Relaxed structures from a DFT study of an adlayer of NH3 on Mo(111)

They can include metastable forms and reference structures, such as a clean host or a free molecule. Learned potentials proposed many of the starting structures, and made any amorphous part.

A slab (H21Mo84N7), relaxed in rev-vdW-DF2 with the first 42 atoms held:
112
Lattice="11.7814 0 0 -5.8907 10.203 0 0 0 27.5" pbc="T T F"
Mo 9.257 0.486 6
Mo 1.683 1.943 6
Mo 5.891 3.401 6
Mo -1.683 4.859 6
Mo 2.525 6.316 6
Mo 6.732 7.774 6
Mo -0.841 9.231 6
Mo 6.732 0.972 6.909
Mo -0.841 2.429 6.909
Mo 3.366 3.887 6.909
Mo 7.574 5.344 6.909
Mo 0 6.802 6.909
Mo 4.208 8.26 6.909
Mo -3.366 9.717 6.909
Mo 0 0 7.818
Mo 4.208 1.458 7.818
Mo 8.415 2.915 7.818
Mo 0.842 4.373 7.818
Mo 5.049 5.83 7.818
Mo -2.525 7.288 7.818
Mo 1.683 8.745 7.818
Mo 9.257 0.486 8.727
Mo 1.683 1.943 8.727
Mo 5.891 3.401 8.727
Mo -1.683 4.859 8.727
Mo 2.525 6.316 8.727
Mo 6.732 7.774 8.727
Mo -0.841 9.231 8.727
Mo 6.732 0.972 9.636
Mo -0.841 2.429 9.636
Mo 3.366 3.887 9.636
Mo 7.574 5.344 9.636
Mo 0 6.802 9.636
Mo 4.208 8.26 9.636
Mo -3.366 9.717 9.636
Mo 0 0 10.545
Mo 4.208 1.458 10.545
Mo 8.415 2.915 10.545
Mo 0.842 4.373 10.545
Mo 5.049 5.83 10.545
Mo -2.525 7.288 10.545
Mo 1.683 8.745 10.545
Mo 9.258 0.487 11.461
Mo 1.686 1.945 11.462
Mo 5.89 3.402 11.463
Mo -1.679 4.859 11.463
Mo 2.524 6.315 11.464
Mo 6.735 7.775 11.461
Mo -0.84 9.232 11.462
Mo 6.731 0.97 12.386
Mo -0.839 2.425 12.386
Mo 3.365 3.886 12.391
Mo 7.575 5.341 12.384
Mo 0.001 6.8 12.39
Mo 4.205 8.257 12.382
Mo -3.362 9.716 12.381
Mo 0.002 0.003 13.25
Mo 4.208 1.458 13.26
Mo 8.413 2.918 13.254
Mo 0.842 4.374 13.261
Mo 5.047 5.835 13.253
Mo -2.522 7.292 13.252
Mo 1.681 8.747 13.255
Mo 9.253 0.49 14.255
Mo 1.685 1.94 14.257
Mo 5.876 3.403 14.259
Mo -1.677 4.854 14.258
Mo 2.509 6.315 14.267
Mo 6.739 7.78 14.256
Mo -0.849 9.231 14.261
Mo 6.73 0.956 15.026
Mo -0.856 2.418 15.025
Mo 3.361 3.876 15.031
Mo 7.559 5.34 15.012
Mo -0.011 6.791 15.038
Mo 4.2 8.25 15.017
Mo -3.379 9.708 15.029
Mo 4.198 1.489 15.791
Mo 8.435 2.915 15.781
Mo 0.828 4.396 15.794
Mo 5.09 5.883 15.783
Mo -2.546 7.306 15.785
Mo 1.697 8.794 15.79
Mo -5.873 10.185 15.782
H -1.194 9.723 17.525
H 1.353 2.411 17.555
H 6.426 3.074 17.561
H -2.092 5.381 17.631
H 9.846 0.216 17.651
H 3.255 5.65 17.775
H 1.22 7.014 17.815
N 4.269 0.4 17.858
N 7.395 2.892 17.872
N 0.95 3.313 17.863
N 4.26 5.482 17.927
N -2.459 6.312 17.886
N 4.926 10.164 17.893
N 1.448 8.009 17.991
H 3.33 0.176 18.208
H 0.006 3.141 18.23
H 4.365 4.489 18.172
H 7.425 1.958 18.297
H -3.403 6.204 18.274
H 4.929 9.207 18.265
H 0.665 8.421 18.512
H 11.168 0.606 18.611
H 4.839 0.799 18.614
H 7.668 3.595 18.568
H 1.539 3.71 18.603
H -1.842 6.733 18.589
H 2.292 8.072 18.572
H 4.6 6.069 18.699

A slab (H27Mo84N9), relaxed in rev-vdW-DF2 with the first 42 atoms held:
120
Lattice="11.7814 0 0 -5.8907 10.203 0 0 0 27.5" pbc="T T F"
Mo 9.257 0.486 6
Mo 1.683 1.943 6
Mo 5.891 3.401 6
Mo -1.683 4.859 6
Mo 2.525 6.316 6
Mo 6.732 7.774 6
Mo -0.841 9.231 6
Mo 6.732 0.972 6.909
Mo -0.841 2.429 6.909
Mo 3.366 3.887 6.909
Mo 7.574 5.344 6.909
Mo 0 6.802 6.909
Mo 4.208 8.26 6.909
Mo -3.366 9.717 6.909
Mo 0 0 7.818
Mo 4.208 1.458 7.818
Mo 8.415 2.915 7.818
Mo 0.842 4.373 7.818
Mo 5.049 5.83 7.818
Mo -2.525 7.288 7.818
Mo 1.683 8.745 7.818
Mo 9.257 0.486 8.727
Mo 1.683 1.943 8.727
Mo 5.891 3.401 8.727
Mo -1.683 4.859 8.727
Mo 2.525 6.316 8.727
Mo 6.732 7.774 8.727
Mo -0.841 9.231 8.727
Mo 6.732 0.972 9.636
Mo -0.841 2.429 9.636
Mo 3.366 3.887 9.636
Mo 7.574 5.344 9.636
Mo 0 6.802 9.636
Mo 4.208 8.26 9.636
Mo -3.366 9.717 9.636
Mo 0 0 10.545
Mo 4.208 1.458 10.545
Mo 8.415 2.915 10.545
Mo 0.842 4.373 10.545
Mo 5.049 5.83 10.545
Mo -2.525 7.288 10.545
Mo 1.683 8.745 10.545
Mo 9.255 0.487 11.462
Mo 1.686 1.942 11.465
Mo 5.886 3.405 11.468
Mo -1.684 4.858 11.459
Mo 2.533 6.312 11.465
Mo 6.731 7.779 11.469
Mo -0.842 9.231 11.46
Mo 6.725 0.975 12.379
Mo -0.842 2.423 12.372
Mo 3.365 3.886 12.389
Mo 7.563 5.346 12.388
Mo 0.005 6.794 12.376
Mo 4.209 8.257 12.383
Mo -3.366 9.718 12.381
Mo 0.839 4.365 13.25
Mo 1.684 8.735 13.246
Mo 11.771 0.011 13.278
Mo 4.204 1.456 13.265
Mo 8.405 2.926 13.253
Mo 5.044 5.835 13.288
Mo -2.523 7.287 13.255
Mo 9.239 0.492 14.207
Mo 1.67 1.912 14.239
Mo -1.681 4.854 14.23
Mo 2.534 6.288 14.25
Mo 6.725 7.8 14.229
Mo -0.831 9.222 14.228
Mo 5.848 3.413 14.26
Mo 6.743 0.951 15.015
Mo -0.865 2.416 15.03
Mo 3.335 3.859 15.048
Mo 7.558 5.351 15.021
Mo 0.013 6.775 15.017
Mo 4.2 8.263 15.022
Mo -3.368 9.691 15.019
Mo 4.187 1.454 15.784
Mo 8.417 2.941 15.781
Mo 0.839 4.388 15.797
Mo -2.512 7.312 15.778
Mo 1.653 8.756 15.776
Mo 11.667 0.075 15.892
Mo 5.097 5.897 15.893
H 9.23 0.222 17.236
H 6.721 7.696 17.192
H 1.811 1.221 17.456
H -2.076 5.293 17.505
H 6.427 3.021 17.573
H 3.887 3.949 17.628
H 1.739 6.836 17.594
H -1.491 9.653 17.627
N 10.163 0.264 17.693
N 6.064 7.058 17.686
N 1.229 0.434 17.799
N 4.729 0.409 17.835
N -2.151 6.269 17.848
H 5.758 0.361 17.883
N 7.405 2.942 17.897
N 4.28 4.88 17.879
N 1.77 7.816 17.929
H -4.02 9.843 17.935
H 10.249 1.209 18.098
H -0.396 3.438 18.108
N 0.519 3.916 18.092
H 3.497 5.437 18.246
H -1.238 6.55 18.225
H 5.405 7.629 18.232
H 6.606 6.477 18.341
H 7.504 2.068 18.428
H 1.239 3.254 18.408
H 7.623 3.734 18.513
H 0.96 7.978 18.539
H 2.629 7.968 18.472
H 4.303 9.778 18.46
H 4.955 4.749 18.649
H -2.849 6.314 18.601
H 0.803 0.68 18.707
H 4.346 0.721 18.737
H 0.495 4.697 18.758

A slab (H27Mo84N9), relaxed in rev-vdW-DF2 with the first 42 atoms held:
120
Lattice="11.7814 0 0 -5.8907 10.203 0 0 0 27.5" pbc="T T F"
Mo 9.257 0.486 6
Mo 1.683 1.943 6
Mo 5.891 3.401 6
Mo -1.683 4.859 6
Mo 2.525 6.316 6
Mo 6.732 7.774 6
Mo -0.841 9.231 6
Mo 6.732 0.972 6.909
Mo -0.841 2.429 6.909
Mo 3.366 3.887 6.909
Mo 7.574 5.344 6.909
Mo 0 6.802 6.909
Mo 4.208 8.26 6.909
Mo -3.366 9.717 6.909
Mo 0 0 7.818
Mo 4.208 1.458 7.818
Mo 8.415 2.915 7.818
Mo 0.842 4.373 7.818
Mo 5.049 5.83 7.818
Mo -2.525 7.288 7.818
Mo 1.683 8.745 7.818
Mo 9.257 0.486 8.727
Mo 1.683 1.943 8.727
Mo 5.891 3.401 8.727
Mo -1.683 4.859 8.727
Mo 2.525 6.316 8.727
Mo 6.732 7.774 8.727
Mo -0.841 9.231 8.727
Mo 6.732 0.972 9.636
Mo -0.841 2.429 9.636
Mo 3.366 3.887 9.636
Mo 7.574 5.344 9.636
Mo 0 6.802 9.636
Mo 4.208 8.26 9.636
Mo -3.366 9.717 9.636
Mo 0 0 10.545
Mo 4.208 1.458 10.545
Mo 8.415 2.915 10.545
Mo 0.842 4.373 10.545
Mo 5.049 5.83 10.545
Mo -2.525 7.288 10.545
Mo 1.683 8.745 10.545
Mo 9.255 0.487 11.462
Mo 1.686 1.942 11.465
Mo 5.886 3.405 11.468
Mo -1.684 4.858 11.459
Mo 2.533 6.313 11.465
Mo 6.731 7.779 11.469
Mo -0.842 9.231 11.46
Mo 6.725 0.975 12.379
Mo -0.842 2.423 12.372
Mo 3.365 3.886 12.389
Mo 7.562 5.346 12.388
Mo 0.005 6.794 12.376
Mo 4.209 8.257 12.383
Mo -3.366 9.718 12.381
Mo 0.839 4.365 13.25
Mo 1.684 8.735 13.246
Mo 11.771 0.011 13.278
Mo 4.204 1.456 13.265
Mo 8.405 2.926 13.253
Mo 5.045 5.835 13.288
Mo -2.523 7.287 13.255
Mo 9.239 0.492 14.207
Mo 1.67 1.912 14.239
Mo -1.682 4.854 14.229
Mo 6.725 7.8 14.229
Mo -0.831 9.222 14.228
Mo 5.848 3.413 14.26
Mo 2.534 6.288 14.25
Mo 6.743 0.951 15.015
Mo -0.865 2.417 15.03
Mo 3.335 3.859 15.048
Mo 7.557 5.351 15.021
Mo 0.012 6.774 15.017
Mo 4.2 8.264 15.022
Mo -3.369 9.691 15.019
Mo 4.187 1.454 15.784
Mo 8.417 2.941 15.781
Mo 0.839 4.388 15.797
Mo -2.512 7.313 15.778
Mo 1.653 8.756 15.776
Mo 11.667 0.076 15.892
Mo 5.097 5.896 15.893
H 9.23 0.218 17.237
H 6.719 7.697 17.194
H 1.81 1.229 17.452
H -2.071 5.292 17.498
H 6.428 3.013 17.573
H 3.882 3.95 17.627
H 1.768 6.832 17.589
H -1.497 9.653 17.628
N 10.164 0.265 17.693
N 6.057 7.063 17.686
N 1.228 0.442 17.798
N 4.726 0.408 17.835
N -2.162 6.264 17.846
H 5.755 0.355 17.882
N 7.406 2.934 17.897
N 4.287 4.876 17.879
N 1.767 7.812 17.925
H -4.02 9.853 17.937
H 10.247 1.212 18.093
H -0.398 3.447 18.113
N 0.517 3.924 18.093
H -1.258 6.553 18.241
H 5.394 7.638 18.223
H 3.514 5.438 18.262
H 7.506 2.059 18.425
H 1.237 3.264 18.414
H 6.592 6.485 18.351
H 7.624 3.725 18.516
H 0.94 7.951 18.519
H 2.61 7.985 18.487
H 4.306 9.783 18.463
H 4.97 4.732 18.64
H -2.871 6.296 18.589
H 0.801 0.692 18.704
H 4.346 0.721 18.737
H 0.494 4.709 18.754

A slab (H27Mo84N9), relaxed in rev-vdW-DF2 with the first 42 atoms held:
120
Lattice="11.7814 0 0 -5.8907 10.203 0 0 0 27.5" pbc="T T F"
Mo 9.257 0.486 6
Mo 1.683 1.943 6
Mo 5.891 3.401 6
Mo -1.683 4.859 6
Mo 2.525 6.316 6
Mo 6.732 7.774 6
Mo -0.841 9.231 6
Mo 6.732 0.972 6.909
Mo -0.841 2.429 6.909
Mo 3.366 3.887 6.909
Mo 7.574 5.344 6.909
Mo 0 6.802 6.909
Mo 4.208 8.26 6.909
Mo -3.366 9.717 6.909
Mo 0 0 7.818
Mo 4.208 1.458 7.818
Mo 8.415 2.915 7.818
Mo 0.842 4.373 7.818
Mo 5.049 5.83 7.818
Mo -2.525 7.288 7.818
Mo 1.683 8.745 7.818
Mo 9.257 0.486 8.727
Mo 1.683 1.943 8.727
Mo 5.891 3.401 8.727
Mo -1.683 4.859 8.727
Mo 2.525 6.316 8.727
Mo 6.732 7.774 8.727
Mo -0.841 9.231 8.727
Mo 6.732 0.972 9.636
Mo -0.841 2.429 9.636
Mo 3.366 3.887 9.636
Mo 7.574 5.344 9.636
Mo 0 6.802 9.636
Mo 4.208 8.26 9.636
Mo -3.366 9.717 9.636
Mo 0 0 10.545
Mo 4.208 1.458 10.545
Mo 8.415 2.915 10.545
Mo 0.842 4.373 10.545
Mo 5.049 5.83 10.545
Mo -2.525 7.288 10.545
Mo 1.683 8.745 10.545
Mo 9.255 0.487 11.462
Mo 1.686 1.942 11.465
Mo 5.886 3.405 11.468
Mo -1.684 4.858 11.459
Mo 2.533 6.312 11.465
Mo 6.731 7.779 11.469
Mo -0.842 9.231 11.46
Mo 6.725 0.975 12.379
Mo -0.842 2.423 12.372
Mo 3.365 3.886 12.389
Mo 7.562 5.346 12.388
Mo 0.005 6.794 12.376
Mo 4.209 8.257 12.383
Mo -3.366 9.718 12.381
Mo 0.839 4.365 13.25
Mo 1.683 8.735 13.246
Mo 11.771 0.011 13.278
Mo 4.204 1.456 13.265
Mo 8.405 2.926 13.253
Mo 5.044 5.835 13.288
Mo -2.523 7.287 13.255
Mo 9.239 0.493 14.207
Mo 1.67 1.912 14.239
Mo -1.682 4.854 14.229
Mo 6.725 7.8 14.229
Mo -0.831 9.222 14.228
Mo 5.848 3.413 14.26
Mo 2.534 6.288 14.25
Mo 6.743 0.951 15.015
Mo -0.865 2.417 15.03
Mo 3.335 3.86 15.048
Mo 7.557 5.351 15.021
Mo 0.012 6.775 15.017
Mo 4.2 8.264 15.022
Mo -3.369 9.691 15.019
Mo 4.187 1.454 15.784
Mo 8.417 2.941 15.781
Mo 0.839 4.387 15.797
Mo -2.512 7.313 15.778
Mo 1.653 8.756 15.776
Mo 11.667 0.076 15.892
Mo 5.098 5.896 15.893
H 9.23 0.218 17.236
H 6.718 7.698 17.193
H 1.81 1.228 17.453
H -2.071 5.292 17.499
H 6.429 3.011 17.574
H 3.884 3.949 17.627
H 1.772 6.83 17.587
H -1.498 9.653 17.629
N 10.164 0.265 17.693
N 6.057 7.063 17.686
N 1.228 0.441 17.798
N 4.727 0.408 17.835
N -2.16 6.264 17.846
H 5.755 0.355 17.881
N 7.407 2.933 17.898
N 4.289 4.875 17.88
N 1.77 7.81 17.925
H -4.02 9.851 17.938
H 10.247 1.212 18.092
H -0.394 3.447 18.115
N 0.521 3.923 18.094
H -1.256 6.552 18.24
H 5.394 7.638 18.224
H 3.517 5.436 18.264
H 6.593 6.486 18.349
H 7.508 2.058 18.426
H 1.241 3.264 18.413
H 7.625 3.724 18.516
H 0.945 7.948 18.52
H 2.615 7.983 18.485
H 4.305 9.783 18.463
H 4.974 4.731 18.639
H -2.869 6.297 18.59
H 0.801 0.691 18.705
H 4.348 0.723 18.737
H 0.499 4.708 18.755

A slab (H33Mo84N11), relaxed in rev-vdW-DF2 with the first 42 atoms held:
128
Lattice="11.7814 0 0 -5.8907 10.203 0 0 0 27.5" pbc="T T F"
Mo 9.257 0.486 6
Mo 1.683 1.943 6
Mo 5.891 3.401 6
Mo -1.683 4.859 6
Mo 2.525 6.316 6
Mo 6.732 7.774 6
Mo -0.841 9.231 6
Mo 6.732 0.972 6.909
Mo -0.841 2.429 6.909
Mo 3.366 3.887 6.909
Mo 7.574 5.344 6.909
Mo 0 6.802 6.909
Mo 4.208 8.26 6.909
Mo -3.366 9.717 6.909
Mo 0 0 7.818
Mo 4.208 1.458 7.818
Mo 8.415 2.915 7.818
Mo 0.842 4.373 7.818
Mo 5.049 5.83 7.818
Mo -2.525 7.288 7.818
Mo 1.683 8.745 7.818
Mo 9.257 0.486 8.727
Mo 1.683 1.943 8.727
Mo 5.891 3.401 8.727
Mo -1.683 4.859 8.727
Mo 2.525 6.316 8.727
Mo 6.732 7.774 8.727
Mo -0.841 9.231 8.727
Mo 6.732 0.972 9.636
Mo -0.841 2.429 9.636
Mo 3.366 3.887 9.636
Mo 7.574 5.344 9.636
Mo 0 6.802 9.636
Mo 4.208 8.26 9.636
Mo -3.366 9.717 9.636
Mo 0 0 10.545
Mo 4.208 1.458 10.545
Mo 8.415 2.915 10.545
Mo 0.842 4.373 10.545
Mo 5.049 5.83 10.545
Mo -2.525 7.288 10.545
Mo 1.683 8.745 10.545
Mo 9.253 0.483 11.457
Mo 1.688 1.943 11.457
Mo 5.88 3.405 11.473
Mo -1.689 4.864 11.455
Mo 2.528 6.323 11.476
Mo 6.732 7.762 11.476
Mo -0.841 9.227 11.471
Mo 6.727 0.958 12.378
Mo -0.845 2.425 12.353
Mo 3.359 3.887 12.381
Mo 7.568 5.336 12.381
Mo -0.007 6.802 12.385
Mo 4.205 8.255 12.381
Mo -3.364 9.71 12.38
Mo -0.001 0.001 13.236
Mo 8.397 2.915 13.243
Mo 0.834 4.373 13.24
Mo 4.205 1.452 13.274
Mo 5.038 5.825 13.315
Mo -2.528 7.282 13.286
Mo 1.674 8.746 13.287
Mo 9.256 0.498 14.187
Mo 1.645 1.945 14.202
Mo 5.844 3.423 14.231
Mo -1.682 4.837 14.184
Mo 2.545 6.323 14.226
Mo 6.734 7.732 14.23
Mo -0.852 9.206 14.241
Mo 6.746 0.96 15.029
Mo -0.873 2.437 15.027
Mo 3.304 3.851 15.036
Mo 7.601 5.312 15.033
Mo -0.007 6.767 15.029
Mo 4.221 8.311 15.007
Mo -3.384 9.718 15.014
Mo 11.773 0.01 15.771
Mo 4.064 1.439 15.798
Mo 8.405 2.904 15.797
Mo 0.79 4.344 15.798
Mo 4.996 5.841 15.949
Mo -2.474 7.167 15.893
Mo 1.697 8.892 15.885
H 5.999 3.599 17.149
H 2.498 6.126 17.068
H 6.416 7.82 17.117
H 9.167 0.418 17.177
H -1.76 4.856 17.202
H -0.394 8.255 17.435
N 5.347 4.243 17.637
N 3.365 6.269 17.628
H -2.798 9.417 17.557
H 5.82 0.586 17.682
H 1.414 1.185 17.693
N -1.984 5.736 17.711
N 6.13 6.983 17.665
N 3.04 9.733 17.669
H 4.453 3.739 17.758
N 0.558 8.255 17.839
H 3.952 9.267 17.81
H 6.972 6.449 17.919
N -2.782 8.44 17.916
N 0.553 0.671 17.956
N 4.953 1.067 17.992
H 3.35 7.233 17.976
N 0.996 4.029 18.147
H 0.771 7.281 18.086
N 8.35 2.769 18.197
H 1.785 3.365 18.208
H -0.14 1.339 18.321
H -1.156 6.007 18.259
H -3.707 8.257 18.324
H -2.748 5.548 18.379
H 3.372 5.632 18.438
H 5.235 1.922 18.482
H 7.792 1.967 18.523
H 9.317 2.62 18.52
H 0.162 3.573 18.541
H 5.619 7.261 18.516
H 5.726 4.539 18.551
H 2.631 9.946 18.596
H 0.787 0.007 18.704
H 4.441 0.488 18.669
H 7.993 3.599 18.692
H -2.097 8.348 18.682
H 0.606 8.835 18.692
H 1.218 4.83 18.754

A slab (H33Mo84N11), relaxed in rev-vdW-DF2 with the first 42 atoms held:
128
Lattice="11.7814 0 0 -5.8907 10.203 0 0 0 27.5" pbc="T T F"
Mo 9.257 0.486 6
Mo 1.683 1.943 6
Mo 5.891 3.401 6
Mo -1.683 4.859 6
Mo 2.525 6.316 6
Mo 6.732 7.774 6
Mo -0.841 9.231 6
Mo 6.732 0.972 6.909
Mo -0.841 2.429 6.909
Mo 3.366 3.887 6.909
Mo 7.574 5.344 6.909
Mo 0 6.802 6.909
Mo 4.208 8.26 6.909
Mo -3.366 9.717 6.909
Mo 0 0 7.818
Mo 4.208 1.458 7.818
Mo 8.415 2.915 7.818
Mo 0.842 4.373 7.818
Mo 5.049 5.83 7.818
Mo -2.525 7.288 7.818
Mo 1.683 8.745 7.818
Mo 9.257 0.486 8.727
Mo 1.683 1.943 8.727
Mo 5.891 3.401 8.727
Mo -1.683 4.859 8.727
Mo 2.525 6.316 8.727
Mo 6.732 7.774 8.727
Mo -0.841 9.231 8.727
Mo 6.732 0.972 9.636
Mo -0.841 2.429 9.636
Mo 3.366 3.887 9.636
Mo 7.574 5.344 9.636
Mo 0 6.802 9.636
Mo 4.208 8.26 9.636
Mo -3.366 9.717 9.636
Mo 0 0 10.545
Mo 4.208 1.458 10.545
Mo 8.415 2.915 10.545
Mo 0.842 4.373 10.545
Mo 5.049 5.83 10.545
Mo -2.525 7.288 10.545
Mo 1.683 8.745 10.545
Mo 9.257 0.485 11.457
Mo 1.687 1.938 11.477
Mo 5.885 3.408 11.468
Mo -1.683 4.858 11.457
Mo 2.523 6.309 11.471
Mo 6.732 7.778 11.467
Mo -0.843 9.232 11.459
Mo 6.725 0.974 12.366
Mo -0.842 2.421 12.368
Mo 3.362 3.881 12.391
Mo 7.568 5.346 12.382
Mo -0.003 6.794 12.377
Mo 4.205 8.256 12.373
Mo -3.364 9.712 12.389
Mo 8.41 2.918 13.249
Mo -2.527 7.283 13.247
Mo 4.218 1.451 13.278
Mo 0.823 4.359 13.276
Mo 5.046 5.844 13.278
Mo 1.676 8.743 13.252
Mo 5.885 10.199 13.287
Mo 9.247 0.484 14.196
Mo 1.694 1.909 14.231
Mo 5.882 3.417 14.217
Mo -1.671 4.859 14.204
Mo 2.493 6.287 14.216
Mo 6.718 7.765 14.227
Mo -0.84 9.242 14.205
Mo 6.744 0.972 15.032
Mo -0.858 2.402 15.025
Mo 3.35 3.877 14.989
Mo 7.587 5.334 15.039
Mo -0.013 6.799 15.034
Mo 4.176 8.255 15.027
Mo -3.351 9.69 15.022
Mo 8.402 2.936 15.797
Mo -2.518 7.293 15.794
Mo 1.672 8.76 15.793
Mo 11.666 0.025 15.888
Mo 4.28 1.442 15.863
Mo 0.76 4.324 15.857
Mo 4.999 5.888 15.856
H 9.277 0.394 17.215
H 5.755 3.011 17.179
H -1.532 4.883 17.188
H 3.139 6.598 17.243
H 6.808 7.301 17.189
H -1.143 9.352 17.222
H 1.048 2.371 17.311
H -3.934 9.375 17.517
N 4.667 0.061 17.716
N 10.187 0.214 17.686
H 2.617 2.727 17.714
N 4.869 2.89 17.716
N -0.654 4.637 17.689
H 2.663 5.102 17.747
N 3.472 5.739 17.739
N 6.12 6.728 17.715
N 1.658 3.094 17.756
H 4.5 3.844 17.829
N -4.728 9.932 17.896
H 5.596 0.315 18.082
H 1.157 7.262 18.113
N 1.455 8.249 18.131
N 8.177 2.787 18.183
H -0.821 3.781 18.239
N -2.497 7.167 18.242
H 4.204 9.558 18.248
H 1.552 0.602 18.27
H 10.403 0.997 18.32
H -0.391 5.394 18.334
H 6.627 6.02 18.262
H 7.773 1.868 18.414
H 5.574 7.326 18.355
H 7.52 3.511 18.502
H -2.729 6.199 18.505
H -1.894 10.197 18.495
H 5.076 2.499 18.647
H -1.549 7.355 18.597
H 0.711 8.777 18.605
H 9.031 2.898 18.747
H 1.372 3.24 18.735
H 3.735 5.984 18.705
H 2.293 8.32 18.725
H -5.17 9.424 18.679
H -3.134 7.773 18.776

A slab (H33Mo84N11), relaxed in rev-vdW-DF2 with the first 42 atoms held:
128
Lattice="11.7814 0 0 -5.8907 10.203 0 0 0 27.5" pbc="T T F"
Mo 9.257 0.486 6
Mo 1.683 1.943 6
Mo 5.891 3.401 6
Mo -1.683 4.859 6
Mo 2.525 6.316 6
Mo 6.732 7.774 6
Mo -0.841 9.231 6
Mo 6.732 0.972 6.909
Mo -0.841 2.429 6.909
Mo 3.366 3.887 6.909
Mo 7.574 5.344 6.909
Mo 0 6.802 6.909
Mo 4.208 8.26 6.909
Mo -3.366 9.717 6.909
Mo 0 0 7.818
Mo 4.208 1.458 7.818
Mo 8.415 2.915 7.818
Mo 0.842 4.373 7.818
Mo 5.049 5.83 7.818
Mo -2.525 7.288 7.818
Mo 1.683 8.745 7.818
Mo 9.257 0.486 8.727
Mo 1.683 1.943 8.727
Mo 5.891 3.401 8.727
Mo -1.683 4.859 8.727
Mo 2.525 6.316 8.727
Mo 6.732 7.774 8.727
Mo -0.841 9.231 8.727
Mo 6.732 0.972 9.636
Mo -0.841 2.429 9.636
Mo 3.366 3.887 9.636
Mo 7.574 5.344 9.636
Mo 0 6.802 9.636
Mo 4.208 8.26 9.636
Mo -3.366 9.717 9.636
Mo 0 0 10.545
Mo 4.208 1.458 10.545
Mo 8.415 2.915 10.545
Mo 0.842 4.373 10.545
Mo 5.049 5.83 10.545
Mo -2.525 7.288 10.545
Mo 1.683 8.745 10.545
Mo 9.256 0.483 11.469
Mo 1.678 1.935 11.469
Mo 5.892 3.398 11.461
Mo -1.685 4.863 11.466
Mo 2.521 6.316 11.458
Mo 6.739 7.772 11.463
Mo -0.839 9.238 11.475
Mo 6.736 0.973 12.387
Mo -0.851 2.422 12.388
Mo 3.364 3.868 12.362
Mo 7.576 5.338 12.377
Mo -0.003 6.804 12.377
Mo 4.212 8.252 12.368
Mo -3.367 9.707 12.384
Mo 0.831 4.368 13.248
Mo 5.044 5.824 13.246
Mo 4.195 1.462 13.282
Mo 8.411 2.92 13.256
Mo -2.519 7.288 13.283
Mo 1.691 8.742 13.28
Mo 5.882 10.181 13.278
Mo 9.258 0.476 14.23
Mo 1.654 1.917 14.215
Mo 5.864 3.379 14.203
Mo -1.719 4.886 14.233
Mo 2.517 6.303 14.196
Mo 6.753 7.738 14.213
Mo -0.82 9.262 14.219
Mo 6.737 0.993 15.02
Mo -0.872 2.427 15.013
Mo 3.346 3.882 15.026
Mo 7.54 5.327 15.042
Mo -0.013 6.816 15.016
Mo 4.208 8.235 15.03
Mo -3.375 9.698 15.017
Mo 8.391 2.936 15.799
Mo 0.847 4.343 15.756
Mo 5.056 5.797 15.795
Mo 4.121 1.54 15.883
Mo -2.432 7.363 15.895
Mo 1.742 8.642 15.872
Mo 5.842 10.078 15.874
H -0.952 9.292 17.108
H 1.707 1.402 17.163
H 5.869 3.057 17.222
H 2.29 6.274 17.211
H 6.702 7.874 17.155
H 7.814 0.65 17.407
H 10.275 1.616 17.443
H -1.06 4.365 17.425
H 7.955 5.617 17.603
N 2.584 1.617 17.675
N 5.284 2.373 17.747
N 2.093 7.19 17.664
N -1.486 8.595 17.671
N 6.476 8.738 17.685
N 10.924 0.905 17.836
N -0.142 4.502 17.892
N -3.149 6.341 17.923
N 1.749 9.929 17.855
H 2.528 2.61 17.955
N 4.849 5.638 18.176
H 2.936 7.494 18.173
H -0.823 8.048 18.24
H -4.478 9.04 18.218
H 5.903 1.732 18.253
N 8.425 3.023 18.326
H 5.711 8.545 18.348
H -2.115 9.098 18.312
H -0.158 1.389 18.415
H 4.702 2.862 18.442
H 3.964 5.141 18.355
H -0.116 5.418 18.357
H -2.372 5.871 18.407
H 1.336 7.071 18.353
H 0.861 9.958 18.371
H 10.403 0.262 18.455
H 2.668 1.026 18.515
H 2.5 9.704 18.527
H 7.615 3.591 18.609
H 0.015 3.767 18.593
H 5.611 5.067 18.564
H -3.616 6.94 18.618
H 9.254 3.498 18.709
H 4.83 6.511 18.724
H 8.351 2.137 18.846
